Relaxed surfaces of ScLiSi2Ba2 (P-4m2)

Miller indices refer to the conventional cell with roughly a = 4.7 Å, c = 7.5 Å. A slab's termination, or an adsorbate's site, needn't be the most stable one. Unless it was free, the lattice is the bulk crystal's, which may come from another functional.

A (001) slab (4 Ba, 2 Li, 2 Sc and 4 Si atoms), relaxed in r2SCAN+rVV10:
12
Lattice="4.6776 0 0 0 4.6776 0 0 0 28.65" pbc="T T F"
Ba 0 2.339 7.923
Si 2.339 0 9.06
Sc 0 0 10.526
Li 2.339 2.339 10.526
Si 0 2.339 11.994
Ba 2.339 0 13.135
Ba 0 2.339 15.514
Si 2.339 0 16.656
Sc 0 0 18.124
Li 2.339 2.339 18.124
Si 0 2.339 19.59
Ba 2.339 0 20.726
